Relaxed point defects in Ca2Al2Sn2O9 (Pbcn)

Each is one defect in a periodic cell, named by the atoms that it adds and removes. Nearby atoms may have rearranged, and its site needn't be the most stable one. Unless it was free, the lattice is the bulk crystal's, which may come from another functional.

Al in place of one O atom (Al17Ca16O71Sn16, charge +4, atomic moments summing to 0.8 μB), loosely relaxed in r2SCAN:
120
Lattice="8.9948 -5.5003 0 8.9948 5.5003 0 0 0 14.9142" pbc="T T T"
Al 3.542 0.352 0.086
Al 10.401 3.787 0.418
Al 12.166 1.06 0.479
O 4.617 1.348 1.006
O 2.381 -0.409 1.092
O 13.704 1.505 1.076
O 11.124 2.337 1.051
O 11.355 -0.416 1.154
O 8.896 4.136 1.192
O 9.074 -1.256 1.341
O 6.009 -1.062 1.339
O 15.067 -1.008 1.293
O 7.566 -3.748 1.377
O 7.517 1.688 1.4
Ca 13.134 -2.063 1.802
Ca 9.586 -4.835 2.19
Ca 3.898 -2.022 2.243
Ca 9.617 1.272 2.371
Sn 7.45 -1.991 2.52
Sn 5.886 0.732 2.505
Sn 14.893 0.742 2.495
Sn 7.529 3.524 2.524
Al 10.349 -1.489 2.603
O 11.558 -2.569 3.285
O 5.865 2.593 3.316
O 5.937 -2.96 3.439
O 7.461 -0.175 3.427
O 16.476 -0.151 3.414
O 9.096 -2.634 3.565
O 4.55 -0.271 3.681
O 13.454 -0.161 3.653
O 10.409 -0.242 3.936
O 11.798 2.473 3.946
O 8.826 2.671 3.881
O 1.404 -0.246 4.079
Sn 3.133 0.691 4.907
Sn 12.107 0.737 4.933
Sn 10.363 3.48 5.057
Sn 10.406 -2.041 5.175
Ca 14.146 -1.961 5.273
Ca 8.4 -4.832 5.363
Ca 5.12 -1.985 5.352
Ca 8.331 0.758 5.353
O 12.034 -1.085 6.033
O 10.381 -3.81 6.114
O 3.045 -1.088 6.073
O 10.467 1.627 6.073
O 13.374 1.458 6.301
O 6.967 -3.194 6.367
O 9.113 -1.205 6.402
O 6.524 -0.435 6.407
O 15.563 -0.449 6.391
O 4.333 1.547 6.355
O 6.921 2.315 6.374
O 9.156 4.213 6.478
Al 7.565 -1.704 7.043
Al 14.914 1.042 7.021
Al 5.871 1.063 7.028
Al 7.576 3.77 7.061
Al 10.413 -3.839 7.901
Al 3.094 -1.082 7.86
Al 12.12 -1.07 7.857
Al 10.414 1.671 7.86
O 8.859 -4.281 8.53
O 11.065 -2.331 8.465
O 4.648 -1.552 8.5
O 13.662 -1.51 8.508
O 2.466 0.402 8.517
O 11.465 0.408 8.484
O 8.861 1.243 8.517
O 11.065 3.147 8.519
O 7.551 -1.726 8.804
O 5.939 1.04 8.794
O 14.944 1.043 8.796
O 7.543 3.777 8.826
Ca 9.627 -0.777 9.557
Ca 3.913 1.984 9.593
Ca 12.898 1.956 9.588
Ca 9.588 4.712 9.555
Sn 7.601 -3.523 9.902
Sn 5.905 -0.772 9.854
Sn 14.907 -0.763 9.906
Sn 7.602 1.987 9.906
O 7.48 0.177 10.789
O 16.474 0.176 10.845
O 6.02 2.93 10.849
O 6.062 -2.54 10.886
O 9.026 -2.671 11.16
O 4.529 0.104 11.161
O 13.503 0.102 11.19
O 9.023 2.787 11.246
O 11.995 -2.616 11.53
O 1.452 0.141 11.505
O 10.518 0.149 11.533
O 12.121 2.868 11.617
Sn 3.09 -0.743 12.3
Sn 12.148 -0.823 12.423
Sn 10.459 1.939 12.435
Sn 10.389 -3.516 12.463
Ca 8.241 -0.947 12.479
Ca 14.169 1.833 12.66
Ca 5.163 1.951 12.687
Ca 8.448 4.713 12.67
O 3.021 1.035 13.483
O 10.422 -1.673 13.551
O 12.021 0.943 13.632
O 10.433 3.677 13.568
O 6.91 -2.38 13.843
O 6.631 0.374 13.804
O 15.626 0.386 13.806
O 9.195 -4.259 13.906
O 13.424 -1.534 13.879
O 7.091 3.092 13.853
O 4.262 -1.109 14.094
O 9.257 0.847 14.167
Al 15.034 -1.11 14.43
Al 7.618 -3.845 14.51
Al 5.978 -1.075 14.496
Al 7.639 1.591 14.551
Al 10.013 -0.647 14.875

Al in place of one Ca atom (Al17Ca15O72Sn16, charge +1), loosely relaxed in r2SCAN:
120
Lattice="8.9948 -5.5003 0 8.9948 5.5003 0 0 0 14.9142" pbc="T T T"
Al 10.357 -1.874 0.504
Al 3.003 0.995 0.515
Al 12.045 0.961 0.455
Al 10.476 3.826 0.494
O 2.736 -0.613 1.019
O 8.851 -1.245 1.099
O 11.454 -0.59 1.074
O 13.606 1.41 1.135
O 10.977 2.238 1.072
O 10.647 -3.529 1.229
O 4.52 1.596 1.178
O 5.964 -1.013 1.344
O 7.574 1.792 1.332
O 7.742 -3.88 1.392
O 15.058 -1.022 1.371
O 9.107 4.593 1.381
Ca 3.967 -2.055 2.173
Ca 12.978 -1.915 2.226
Ca 9.569 0.73 2.158
Al 9.318 -4.705 2.383
Sn 7.602 -1.987 2.452
Sn 14.921 0.745 2.502
Sn 5.878 0.788 2.462
Sn 7.662 3.547 2.48
O 6.033 -2.923 3.366
O 7.496 -0.168 3.371
O 16.644 -0.063 3.363
O 6.05 2.614 3.398
O 9.059 -3.065 3.572
O 4.504 -0.131 3.716
O 9.008 2.609 3.699
O 13.544 -0.121 3.764
O 1.409 -0.047 3.848
O 12.027 -2.889 4.037
O 10.512 -0.203 4.022
O 11.979 2.583 4.046
Sn 10.409 -2.019 4.937
Sn 3.084 0.777 4.903
Sn 10.376 3.541 4.911
Sn 12.07 0.762 4.989
Ca 5.08 -1.962 5.285
Ca 14.08 -1.991 5.326
Ca 8.373 0.779 5.283
Ca 8.378 -4.694 5.376
O 2.96 -0.994 6.024
O 10.461 -3.793 6.065
O 12.011 -1.031 6.097
O 10.43 1.729 6.07
O 9.076 -1.298 6.237
O 4.35 1.481 6.32
O 9.1 4.273 6.276
O 6.9 -3.169 6.372
O 6.536 -0.419 6.372
O 15.527 -0.417 6.383
O 13.33 1.526 6.352
O 6.931 2.328 6.384
Al 7.562 -1.692 7.012
Al 5.889 1.059 7.025
Al 14.867 1.063 7.031
Al 7.579 3.813 7.019
Al 3.069 -1.022 7.827
Al 10.404 -3.781 7.854
Al 12.071 -1.033 7.877
Al 10.397 1.717 7.853
O 8.842 -4.238 8.484
O 11.014 -2.288 8.501
O 4.618 -1.469 8.5
O 13.618 -1.493 8.533
O 2.447 0.459 8.492
O 11.442 0.462 8.508
O 8.854 1.258 8.524
O 11.024 3.217 8.471
O 7.542 -1.688 8.781
O 5.942 1.06 8.799
O 14.926 1.059 8.8
O 7.547 3.806 8.79
Ca 9.591 -0.739 9.644
Ca 3.887 1.993 9.63
Ca 12.876 2.017 9.629
Ca 9.603 4.749 9.618
Sn 7.601 -3.481 9.901
Sn 5.88 -0.733 9.919
Sn 14.88 -0.735 9.923
Sn 7.599 2.011 9.923
O 6.002 -2.554 10.832
O 7.488 0.187 10.843
O 16.487 0.202 10.82
O 6.011 2.95 10.853
O 9.014 -2.613 11.158
O 4.484 0.147 11.185
O 13.484 0.133 11.193
O 9.01 2.878 11.177
O 12.009 -2.572 11.54
O 1.531 0.168 11.509
O 11.971 2.928 11.54
O 10.492 0.15 11.567
Sn 10.405 -3.514 12.422
Sn 12.103 -0.76 12.474
Sn 3.101 -0.75 12.468
Sn 10.394 1.996 12.463
Ca 8.42 -0.791 12.739
Ca 5.076 1.98 12.743
Ca 14.112 1.963 12.731
Ca 8.405 4.731 12.683
O 10.473 -1.8 13.642
O 3.018 1.041 13.633
O 12.039 1.016 13.599
O 10.42 3.783 13.624
O 9.116 -4.298 13.729
O 4.424 -1.544 13.745
O 13.391 -1.509 13.844
O 9.126 1.208 13.813
O 7 -2.323 13.925
O 15.541 0.45 13.878
O 6.518 0.458 13.869
O 7.02 3.223 13.879
Al 7.644 -3.834 14.497
Al 5.917 -1.056 14.478
Al 14.931 -1.046 14.495
Al 7.599 1.696 14.467

Sn in place of one O atom (Al16Ca16O71Sn17, charge +2), relaxed in r2SCAN:
120
Lattice="8.9948 -5.5003 0 8.9948 5.5003 0 0 0 14.9142" pbc="T T T"
Al 10.392 -1.678 0.334
Al 12.1 1.019 0.407
Al 3.038 1.061 0.401
Al 10.421 3.755 0.363
O 8.804 -1.145 0.856
O 2.405 -0.438 1.03
O 11.087 2.307 1.042
O 8.859 4.141 1.032
O 10.97 -3.17 1.065
O 11.431 -0.459 1.062
O 4.593 1.498 1.052
O 13.637 1.481 1.091
O 7.556 -3.801 1.273
O 5.886 -1.02 1.266
O 15.001 -1.031 1.318
O 7.469 1.7 1.324
Ca 9.53 -4.917 2.008
Ca 13.004 -1.973 2.041
Ca 9.564 0.869 2.043
Ca 3.864 -1.984 2.109
Sn 7.501 -1.93 2.189
Sn 5.848 0.765 2.446
Sn 14.921 0.747 2.451
Sn 7.587 3.478 2.452
O 7.473 -0.211 3.322
O 16.544 -0.164 3.349
O 6.126 -2.932 3.352
O 5.988 2.575 3.379
Sn 10.108 -2.119 3.538
O 4.472 -0.154 3.682
O 13.529 -0.152 3.705
O 8.989 2.609 3.707
O 11.973 -3.002 3.854
O 10.55 -0.123 3.878
O 12.011 2.581 4.03
O 1.445 -0.167 4.05
Sn 3.079 0.729 4.942
Sn 12.127 0.753 4.928
Sn 10.406 3.471 4.973
Ca 5.107 -1.995 5.199
Ca 14.123 -1.953 5.258
Ca 8.321 0.81 5.253
Ca 8.411 -4.889 5.363
Sn 10.331 -2.002 6.131
O 3.051 -1.051 6.086
O 10.478 1.637 6.064
O 12.134 -0.955 6.208
O 10.442 -4.097 6.298
O 6.401 -0.427 6.343
O 13.434 1.504 6.287
O 4.307 1.573 6.294
O 7.057 -3.153 6.421
O 15.575 -0.432 6.418
O 6.899 2.311 6.393
O 9.117 4.141 6.371
O 8.96 -0.843 6.933
Al 5.824 1.072 7.025
Al 14.953 1.084 7.041
Al 7.57 3.76 7.087
Al 7.391 -1.605 7.175
Al 3.151 -1.105 7.87
Al 10.407 1.681 7.861
Al 12.213 -0.983 7.993
Al 10.452 -4.03 8.057
O 11.002 -2.323 8.222
O 4.696 -1.557 8.525
O 11.083 3.153 8.478
O 13.661 -1.573 8.645
O 11.444 0.433 8.569
O 8.875 1.352 8.603
O 8.902 -4.331 8.71
O 2.589 0.346 8.676
O 5.948 1.008 8.797
O 14.957 1.019 8.816
O 7.447 -1.757 8.914
O 7.518 3.795 8.851
Ca 9.499 -0.722 9.583
Ca 3.996 1.934 9.705
Ca 12.904 1.983 9.654
Ca 9.625 4.59 9.696
Sn 7.573 -3.528 10.009
Sn 5.869 -0.779 9.989
Sn 14.914 -0.753 9.992
Sn 7.571 1.996 9.969
O 5.949 -2.604 10.903
O 7.485 0.168 10.855
O 16.466 0.168 10.926
O 5.98 2.907 10.887
O 8.984 -2.595 11.185
O 4.502 0.136 11.221
O 13.479 0.133 11.184
O 8.958 2.879 11.228
O 11.967 -2.561 11.459
O 1.484 0.177 11.507
O 10.47 0.178 11.499
O 11.953 2.94 11.491
Sn 10.382 -3.501 12.399
Sn 12.078 -0.751 12.406
Sn 3.069 -0.748 12.425
Sn 10.38 1.987 12.427
Ca 8.406 -0.755 12.75
Ca 5.068 1.993 12.778
Ca 14.042 1.969 12.753
Ca 8.399 4.714 12.763
O 10.471 -1.712 13.504
O 3.008 1.061 13.548
O 10.449 3.789 13.528
O 12.014 1.028 13.554
O 9.137 -4.245 13.811
O 6.912 -2.307 13.816
O 4.306 -1.505 13.817
O 13.322 -1.485 13.846
O 15.523 0.437 13.809
O 6.528 0.45 13.8
O 6.923 3.186 13.824
O 9.139 1.271 13.858
Al 7.572 -3.798 14.404
Al 5.863 -1.03 14.397
Al 14.896 -1.042 14.45
Al 7.565 1.704 14.459

Sn in place of one O atom (Al16Ca16O71Sn17, charge +4), loosely relaxed in r2SCAN:
120
Lattice="8.9948 -5.5003 0 8.9948 5.5003 0 0 0 14.9142" pbc="T T T"
Al 3.49 0.444 0.174
Sn 10.307 -2.873 0.449
Al 10.375 3.783 0.442
Al 12.221 1.144 0.472
O 8.896 -1.277 0.829
O 11.356 -0.295 1.002
O 2.332 -0.401 1.129
O 4.589 1.415 1.095
O 13.77 1.555 1.075
O 11.116 2.354 1.086
O 8.817 4.157 1.102
O 7.652 -3.758 1.359
O 6.011 -1.061 1.416
O 14.95 -1.046 1.357
O 7.558 1.649 1.401
Ca 12.917 -1.982 2.194
Ca 3.904 -1.989 2.305
Ca 9.519 -4.98 2.377
Ca 9.698 0.958 2.449
Sn 7.627 -1.997 2.525
Sn 5.908 0.725 2.539
Sn 14.91 0.735 2.543
Sn 7.56 3.461 2.52
O 6.035 -2.945 3.424
O 7.584 -0.177 3.392
O 16.5 -0.205 3.424
O 5.943 2.563 3.38
O 9.072 -2.898 3.644
O 13.479 -0.159 3.704
O 4.53 -0.179 3.76
O 8.956 2.647 3.813
O 11.982 -2.994 4.009
O 1.535 -0.248 4.143
O 10.538 -0.228 4.089
O 11.931 2.496 4.059
Sn 10.429 -2.044 4.989
Sn 3.122 0.72 5.01
Sn 12.108 0.711 5.026
Sn 10.412 3.465 5.082
Ca 5.115 -2.012 5.347
Ca 14.102 -2.009 5.326
Ca 8.419 -4.768 5.387
Ca 8.412 0.725 5.378
O 10.482 -3.818 6.104
O 3.071 -1.08 6.137
O 12.059 -1.085 6.111
O 10.464 1.67 6.146
O 6.955 -3.21 6.392
O 9.151 -1.302 6.359
O 6.56 -0.456 6.396
O 15.555 -0.458 6.394
O 4.365 1.488 6.383
O 13.358 1.479 6.387
O 6.955 2.293 6.388
O 9.165 4.23 6.464
Al 7.602 -1.726 7.022
Al 5.915 1.031 7.026
Al 14.908 1.026 7.024
Al 7.588 3.772 7.037
Al 10.428 -3.799 7.875
Al 3.091 -1.056 7.904
Al 12.091 -1.056 7.883
Al 10.416 1.698 7.912
O 8.863 -4.25 8.502
O 11.058 -2.321 8.538
O 13.645 -1.498 8.537
O 2.454 0.431 8.55
O 11.453 0.425 8.544
O 4.637 -1.519 8.562
O 8.864 1.251 8.559
O 11.06 3.175 8.575
O 7.544 -1.698 8.796
O 5.953 1.047 8.803
O 14.946 1.054 8.802
O 7.538 3.786 8.814
Ca 9.568 4.741 9.528
Ca 9.612 -0.751 9.576
Ca 3.93 1.998 9.555
Ca 12.9 1.981 9.572
Sn 7.573 -3.505 9.842
Sn 14.92 -0.754 9.887
Sn 5.898 -0.741 9.888
Sn 7.59 2.003 9.908
O 7.458 0.209 10.838
O 16.479 0.213 10.843
O 6.091 -2.51 10.903
O 6.031 2.959 10.87
O 8.988 -2.619 11.119
O 13.518 0.149 11.15
O 4.495 0.128 11.221
O 9.006 2.838 11.232
O 11.997 -2.569 11.48
O 1.415 0.127 11.521
O 10.519 0.157 11.556
O 12.116 2.908 11.62
Sn 10.387 -3.501 12.245
Sn 12.182 -0.763 12.37
Sn 3.066 -0.726 12.383
Sn 10.434 1.99 12.401
Ca 8.1 -0.997 12.526
Ca 14.142 1.849 12.617
Ca 5.148 1.964 12.698
Ca 8.358 4.656 12.663
O 2.895 1.128 13.549
O 10.448 -1.618 13.595
O 11.985 0.998 13.614
O 10.437 3.748 13.569
O 6.706 -2.395 13.841
O 13.404 -1.508 13.783
O 6.616 0.37 13.845
O 15.616 0.354 13.819
O 9.137 -3.914 13.889
O 6.999 3.104 13.863
O 9.217 1.067 13.982
O 4.206 -0.991 14.157
Al 7.463 -3.809 14.526
Al 14.952 -1.116 14.499
Al 5.92 -1.038 14.583
Al 7.591 1.633 14.557
Al 10.05 -0.293 14.741

Sn in place of one O atom (Al16Ca16O71Sn17, charge +6), loosely relaxed in r2SCAN:
120
Lattice="8.9948 -5.5003 0 8.9948 5.5003 0 0 0 14.9142" pbc="T T T"
Al 10.395 3.786 0.298
Al 3.052 1.103 0.368
Al 10.497 -1.66 0.491
Al 12.203 1.106 0.454
O 2.372 -0.396 0.952
O 11.147 2.386 1.021
O 11.01 -3.186 1.137
O 11.483 -0.353 1.143
O 4.579 1.488 1.126
O 8.862 4.12 1.066
O 7.534 -4.18 1.168
O 14.888 -1.148 1.302
O 5.78 -0.94 1.28
O 7.512 1.63 1.342
O 13.732 1.685 1.319
Sn 7.225 -2.253 1.441
O 9.011 -1.378 1.645
Ca 9.606 -4.913 2.051
Ca 9.725 1.025 2.135
Ca 3.676 -1.788 2.173
Ca 12.827 -2.041 2.258
Sn 14.891 0.508 2.425
Sn 5.875 0.821 2.494
Sn 7.615 3.422 2.454
O 7.226 -2.701 3.442
O 16.49 -0.231 3.385
O 5.985 2.622 3.398
O 7.545 0.221 3.566
O 4.566 -0.181 3.729
O 9.039 2.633 3.735
Sn 8.651 -1.335 3.827
O 13.503 -0.113 3.77
O 1.565 -0.231 3.974
O 11.993 2.539 3.997
O 10.508 -0.565 4.095
O 11.955 -2.943 4.212
Sn 3.129 0.663 4.957
Sn 12.181 0.834 5.026
Sn 10.424 3.5 4.993
Ca 14.183 -1.979 5.313
Ca 5.136 -1.939 5.324
Ca 8.312 -4.879 5.369
Ca 8.302 1.164 5.549
Sn 10.864 -2.085 5.688
O 8.919 -1.471 5.874
O 10.359 -4 6.092
O 3.041 -1.086 6.089
O 10.526 1.633 6.075
O 12.307 -0.844 6.226
O 6.929 -3.188 6.349
O 9.061 4.113 6.329
O 6.572 -0.375 6.389
O 15.519 -0.401 6.438
O 4.279 1.492 6.372
O 13.387 1.625 6.387
O 6.776 2.396 6.508
Al 7.506 -1.711 7.037
Al 5.807 1.047 7.095
Al 14.895 1.092 7.09
Al 7.527 3.833 7.135
Al 10.373 -3.922 7.89
Al 3.134 -1.045 7.885
Al 10.427 1.72 7.889
O 10.888 -2.204 7.959
Al 12.181 -0.953 8.025
O 8.816 1.266 8.38
O 4.708 -1.487 8.485
O 2.51 0.451 8.541
O 11.069 3.205 8.491
O 8.842 -4.311 8.553
O 11.427 0.466 8.61
O 13.599 -1.587 8.702
O 7.61 -1.73 8.772
O 5.943 1.035 8.843
O 14.931 1.033 8.846
O 7.535 3.817 8.875
Ca 12.91 2.021 9.609
Ca 9.616 4.679 9.642
Ca 9.56 -0.723 9.671
Ca 3.948 1.903 9.726
Sn 7.612 -3.517 9.945
Sn 5.928 -0.756 9.934
Sn 7.6 1.992 9.9
Sn 14.89 -0.755 10.019
O 7.56 0.162 10.788
O 6.06 -2.54 10.883
O 16.472 0.202 10.896
O 6.044 2.915 10.902
O 9.032 2.81 11.14
O 8.99 -2.603 11.184
O 4.533 0.105 11.194
O 13.439 0.115 11.193
O 1.526 0.195 11.44
O 11.907 -2.544 11.473
O 11.987 2.89 11.49
O 10.463 0.13 11.593
Sn 10.37 -3.524 12.411
Sn 3.064 -0.76 12.358
Sn 10.408 1.966 12.437
Sn 12.074 -0.779 12.465
Ca 13.972 1.931 12.599
Ca 8.36 4.568 12.622
Ca 8.443 -0.734 12.685
Ca 5.085 1.958 12.712
O 3.029 1.035 13.522
O 10.432 3.779 13.472
O 12.084 1.012 13.612
O 9.096 -4.402 13.708
O 10.351 -1.752 13.661
O 4.323 -1.58 13.729
O 15.328 0.373 13.731
O 6.574 0.421 13.78
O 6.919 3.15 13.831
O 13.242 -1.621 13.87
O 9.172 1.245 13.903
Al 7.543 -4.06 14.28
O 7.029 -2.303 14.26
Al 14.812 -1.146 14.428
Al 5.758 -0.952 14.356
Al 7.591 1.692 14.467

Sn in place of one O atom (Al16Ca16O71Sn17, charge -2), loosely relaxed in r2SCAN:
120
Lattice="8.9948 -5.5003 0 8.9948 5.5003 0 0 0 14.9142" pbc="T T T"
Al 10.366 -1.634 0.322
Al 2.975 1.121 0.421
Al 12.028 1.06 0.383
Al 10.385 3.844 0.399
O 8.754 -0.996 0.544
O 13.604 1.455 0.94
O 10.887 -3.134 1.046
O 11.007 2.342 1.028
O 8.836 4.291 1.04
O 2.411 -0.39 1.061
O 11.381 -0.411 1.052
O 4.517 1.608 1.066
O 7.471 -3.841 1.182
O 5.846 -0.921 1.202
O 7.493 1.82 1.241
O 14.922 -1.01 1.293
Sn 7.55 -1.761 2.001
Ca 3.881 -1.991 2.13
Ca 9.479 -4.749 2.224
Ca 12.836 -1.897 2.227
Ca 9.554 0.84 2.178
Sn 14.899 0.788 2.403
Sn 5.781 0.872 2.446
Sn 7.578 3.518 2.438
O 5.695 -2.899 3.172
O 7.456 0.133 3.191
O 5.937 2.681 3.335
O 16.485 -0.19 3.376
O 13.553 -0.152 3.708
O 4.474 -0.123 3.708
O 8.997 2.643 3.723
O 10.636 -0.042 4.05
O 1.478 -0.227 4.143
O 12.03 2.611 4.053
O 12.174 -2.958 4.155
Sn 8.226 -2.608 4.288
Sn 3.107 0.721 5.044
Sn 12.224 0.798 4.953
Sn 10.434 3.419 5.004
Sn 10.56 -1.911 5.138
Ca 5.223 -1.969 5.193
Ca 8.455 0.601 5.247
Ca 14.137 -2.056 5.296
Ca 8.53 -5.082 5.537
O 3.101 -1.097 6.132
O 10.541 1.655 6.125
O 12.171 -1.016 6.162
O 10.568 -3.928 6.25
O 13.515 1.513 6.317
O 4.419 1.418 6.435
O 6.999 2.197 6.383
O 15.587 -0.56 6.477
O 6.605 -0.524 6.473
O 9.203 4.016 6.526
O 7.161 -3.349 6.72
O 9.367 -1.12 6.921
Al 7.727 -1.738 7.1
Al 5.962 0.961 7.069
Al 14.972 0.965 7.094
Al 7.605 3.64 7.109
Al 3.145 -1.094 7.9
Al 12.125 -1.082 7.934
Al 10.445 1.659 7.888
Al 10.488 -3.853 7.989
O 11.114 3.132 8.542
O 11.169 -2.385 8.622
O 4.67 -1.528 8.604
O 13.68 -1.529 8.578
O 2.518 0.361 8.617
O 11.511 0.419 8.553
O 8.909 1.296 8.62
O 8.955 -4.298 8.682
O 6.013 1.01 8.843
O 7.517 -1.73 8.895
O 14.944 0.984 8.866
O 7.534 3.743 8.863
Ca 9.591 -0.799 9.519
Ca 3.976 1.946 9.625
Ca 12.922 1.971 9.636
Ca 9.629 4.661 9.61
Sn 7.597 -3.524 9.952
Sn 5.925 -0.785 9.979
Sn 14.906 -0.778 9.975
Sn 7.609 1.969 9.988
O 5.985 -2.614 10.893
O 7.505 0.164 10.904
O 16.5 0.155 10.869
O 5.999 2.902 10.885
O 8.991 -2.594 11.175
O 4.513 0.133 11.209
O 13.49 0.133 11.187
O 8.994 2.915 11.189
O 12.023 -2.59 11.484
O 1.496 0.18 11.476
O 10.49 0.189 11.456
O 11.976 2.944 11.489
Sn 10.391 -3.494 12.368
Sn 3.066 -0.73 12.406
Sn 12.073 -0.749 12.378
Sn 10.389 2.009 12.394
Ca 8.387 4.719 12.733
Ca 8.425 -0.766 12.792
Ca 5.032 2.017 12.751
Ca 14.017 1.975 12.752
O 10.504 -1.711 13.478
O 11.962 1.043 13.524
O 10.448 3.816 13.539
O 2.983 1.063 13.557
O 9.087 -4.224 13.709
O 15.502 0.42 13.711
O 9.086 1.312 13.728
O 6.862 -2.313 13.775
O 4.295 -1.496 13.776
O 13.31 -1.468 13.796
O 6.496 0.481 13.76
O 6.891 3.215 13.773
Al 7.531 -3.819 14.358
Al 5.842 -1.005 14.355
Al 14.861 -1.022 14.446
Al 7.55 1.738 14.411

Sn in place of one O atom (Al16Ca16O71Sn17, charge -4), loosely relaxed in r2SCAN:
120
Lattice="8.9948 -5.5003 0 8.9948 5.5003 0 0 0 14.9142" pbc="T T T"
Sn 10.142 -3.17 0.28
O 8.748 0.086 0.259
Al 12.108 1.244 0.382
Al 10.36 3.859 0.378
Al 3.199 0.885 0.496
O 10.928 2.357 1.005
O 11.419 -0.195 1.068
O 8.812 4.186 1.13
O 2.496 -0.557 1.172
O 13.572 1.595 1.193
O 7.398 -4.16 1.369
O 5.731 -0.921 1.365
O 4.474 1.602 1.41
O 7.402 1.764 1.445
O 14.786 -1.106 1.481
Ca 12.641 -1.882 2.124
Ca 3.905 -1.986 2.253
Ca 9.529 0.885 2.262
Ca 9.384 -4.975 2.373
Sn 7.756 -2.037 2.428
Sn 14.846 0.749 2.513
Sn 7.484 3.474 2.519
Sn 5.872 0.746 2.572
O 6.008 -2.955 3.441
O 16.414 -0.276 3.544
O 7.431 -0.098 3.538
O 6.01 2.528 3.567
O 4.49 -0.193 3.844
O 13.447 -0.169 3.766
O 8.979 2.633 3.789
O 9.031 -3.103 3.943
O 11.994 -2.966 4.08
O 10.496 -0.254 4.076
O 1.53 -0.234 4.15
O 11.956 2.505 4.074
Sn 10.386 -2.075 5.009
Sn 3.117 0.72 5.025
Sn 12.079 0.699 5.002
Sn 10.405 3.456 5.015
Ca 5.151 -2.001 5.268
Ca 14.085 -1.988 5.28
Ca 8.377 0.751 5.328
Ca 8.404 -4.767 5.385
O 3.076 -1.106 6.142
O 12.049 -1.111 6.118
O 10.458 1.659 6.105
O 10.517 -3.852 6.166
O 13.366 1.479 6.344
O 6.95 -3.197 6.422
O 9.151 -1.277 6.396
O 15.53 -0.447 6.437
O 4.367 1.497 6.404
O 6.945 2.297 6.402
O 9.147 4.211 6.399
O 6.549 -0.449 6.452
Al 7.59 3.777 7.018
Al 7.606 -1.715 7.051
Al 5.908 1.05 7.062
Al 14.891 1.053 7.052
Al 10.456 -3.857 7.913
Al 3.137 -1.134 7.905
Al 12.123 -1.149 7.883
Al 10.437 1.638 7.869
O 11.506 0.372 8.408
O 8.883 -4.282 8.504
O 2.505 0.37 8.513
O 8.879 1.175 8.469
O 11.068 3.119 8.51
O 11.071 -2.373 8.556
O 4.672 -1.578 8.582
O 13.652 -1.592 8.585
O 7.575 -1.743 8.804
O 5.972 1.043 8.826
O 14.941 1.033 8.811
O 7.561 3.745 8.761
Ca 9.681 -0.77 9.684
Ca 12.831 1.849 9.718
Ca 9.681 4.762 9.671
Ca 3.86 1.871 9.764
Sn 5.967 -0.787 9.912
Sn 14.967 -0.797 9.884
Sn 7.688 1.98 9.897
Sn 7.661 -3.536 9.952
O 16.59 0.091 10.723
O 7.616 0.148 10.759
O 6.125 -2.567 10.903
O 9.165 2.949 10.917
O 6.196 2.956 10.931
O 10.998 0.553 11.046
O 9.067 -2.573 11.073
O 4.677 0.12 11.184
O 13.706 0.132 11.196
O 1.857 0.325 11.369
O 12.069 3.056 11.435
O 12.075 -2.5 11.503
Sn 12.171 -0.669 12.33
Sn 10.487 2.06 12.301
Sn 10.285 -3.554 12.493
Sn 3.241 -0.741 12.468
Ca 8.157 -0.825 12.73
Ca 8.129 4.304 12.68
Ca 14.238 1.915 12.776
Ca 5.146 2.006 12.79
O 8.593 -4.581 13.078
O 10.351 -0.809 13.142
O 8.785 1.666 13.186
O 12.088 1.179 13.522
O 10.469 3.88 13.507
O 3.523 0.788 13.705
O 4.398 -1.736 13.807
O 13.254 -1.489 13.843
O 6.45 0.339 13.833
O 6.951 -2.425 14.001
O 15.359 0.323 13.975
O 6.783 3.024 14.087
Al 7.651 -4.015 14.49
Al 14.777 -1.153 14.62
Al 5.861 -1.146 14.552
Al 7.661 1.458 14.565
Al 10.194 -0.787 14.876
